Relaxed point defects in In2GeTe (I-42d)

Each is one defect in a periodic cell, named by the atoms that it adds and removes. Nearby atoms may have rearranged, and its site needn't be the most stable one. Unless it was free, the lattice is the bulk crystal's, which may come from another functional.

One Te vacancy (Ge16In32Te15), relaxed in r2SCANh:
63
Lattice="-12.7538 0 0 -12.7538 -12.7538 0 6.3769 6.3769 12.7731" pbc="T T T"
Te -9.547 -9.541 0.011
Ge -12.777 -6.233 0.042
Te -3.171 -3.156 0.008
Ge -12.756 -0.039 0.001
In -17.807 -11.143 1.528
In -11.403 -11.203 1.567
In -20.415 -7.933 1.589
In -14.052 -7.932 1.573
In -5.039 -4.767 1.588
In -7.684 -1.581 1.605
In -11.454 -4.622 1.704
In -14.023 -1.61 1.665
Ge -12.696 -9.555 3.129
Ge -19.053 -9.524 3.153
Te -9.578 -6.366 3.177
Te -15.888 -6.327 3.21
Ge -6.374 -3.19 3.191
Te -9.545 0.01 3.207
Te -3.2 0.018 3.186
Ge -12.609 -2.955 3.426
In -1.727 2.068 4.621
In -7.936 1.932 4.706
In -11.126 -8.275 4.781
In -17.505 -8.207 4.797
In -14.244 -4.467 4.798
In -8.029 -4.455 4.769
In -4.811 -1.853 4.8
In -11.3 -1.359 5.242
Ge -15.953 -3.225 6.339
Te -12.729 -6.406 6.385
Te -6.441 -6.393 6.381
Ge -9.607 -3.108 6.368
Te -6.404 -0.01 6.38
Ge -9.608 3.06 6.359
Ge -3.178 3.204 6.446
In -10.938 0.99 7.375
In -10.839 -4.78 7.945
In -4.534 1.549 7.948
In -8.331 -8.071 7.985
In -17.258 -4.845 7.965
In -14.532 -8.027 8.054
In -8.196 -1.709 8.067
In -2.089 -1.771 8.173
Te 0.136 3.055 9.42
Ge -9.593 -0.002 9.466
Ge -15.922 -6.412 9.568
Ge -9.574 -6.397 9.561
Te -12.756 -3.203 9.579
Ge -3.174 0.074 9.626
Te -6.37 3.177 9.555
Te -6.282 -3.206 9.655
In -11.129 -1.292 11.137
In -8.036 1.331 11.117
In -1.493 1.389 11.141
In 1.552 5.011 11.107
In -14.364 -5.074 11.18
In -7.957 -5.105 11.164
In -4.77 5.051 11.174
In -4.769 -1.231 11.264
Te -9.524 -3.176 12.736
Ge 0.003 6.356 12.743
Ge -12.717 0.014 12.752
Te -3.157 3.195 12.765
